Relaxed point defects in Zr4AlN2 (Cmcm)

Each is one defect in a periodic cell, named by the atoms that it adds and removes. Nearby atoms may have rearranged, and its site needn't be the most stable one. Unless it was free, the lattice is the bulk crystal's, which may come from another functional.

One N vacancy (Al10N19Zr40), relaxed in r2SCAN:
69
Lattice="-8.4316 -5.6248 0 16.8632 0 0 0 0 11.6933" pbc="T T T"
Zr -5.067 -5.62 0.001
Zr 5.067 -5.62 0.001
Zr 8.432 -5.616 0.004
N -1.676 -1.484 0.717
N 1.676 -1.484 0.717
N 5.018 -1.485 0.707
N 11.845 -1.485 0.707
Zr 6.641 -2.978 1.216
Zr 10.222 -2.978 1.216
Zr -3.346 -2.927 1.232
Zr 0 -2.949 1.213
Zr 3.346 -2.927 1.232
Al -5.033 -4.404 2.926
Al -1.659 -4.423 2.908
Al 1.659 -4.423 2.908
Al 5.033 -4.404 2.926
Al 8.432 -4.327 2.883
Zr 1.666 -0.899 2.936
Zr 5.078 -0.933 2.919
Zr 11.786 -0.933 2.919
Zr 15.197 -0.899 2.936
Zr 8.432 -1.001 2.951
Zr 6.733 -2.965 4.647
Zr 10.131 -2.965 4.647
Zr -3.364 -2.94 4.626
Zr 0 -2.941 4.625
Zr 3.364 -2.94 4.626
N -1.683 -1.495 5.139
N 1.683 -1.495 5.139
N 5.05 -1.505 5.135
N 8.432 -1.524 5.148
N 11.813 -1.505 5.135
Zr 6.748 -0.013 5.833
Zr 10.115 -0.013 5.833
Zr 0 -0.007 5.875
Zr 3.377 -0.008 5.854
Zr 13.486 -0.008 5.854
N -3.366 -4.13 6.555
N 0 -4.138 6.558
N 3.366 -4.13 6.555
N 6.747 -4.128 6.576
N 10.116 -4.128 6.576
Zr -1.681 -2.696 7.063
Zr 1.681 -2.696 7.063
Zr 5.057 -2.685 7.071
Zr 8.432 -2.681 7.087
Zr 11.806 -2.685 7.071
Zr -6.745 -4.689 8.79
Zr -3.377 -4.696 8.763
Zr 0 -4.709 8.784
Zr 3.377 -4.696 8.763
Zr 6.745 -4.689 8.79
Al 0 -1.219 8.756
Al 3.364 -1.228 8.761
Al 6.749 -1.226 8.794
Al 10.114 -1.226 8.794
Al 13.499 -1.228 8.761
Zr -1.675 -2.668 10.472
Zr 1.675 -2.668 10.472
Zr 5.045 -2.665 10.481
Zr 8.432 -2.71 10.518
Zr 11.818 -2.665 10.481
N -3.366 -4.119 10.98
N 0 -4.143 10.989
N 3.366 -4.119 10.98
N 6.727 -4.142 10.989
N 10.137 -4.142 10.989
Zr -1.782 -5.564 11.663
Zr 1.782 -5.564 11.663
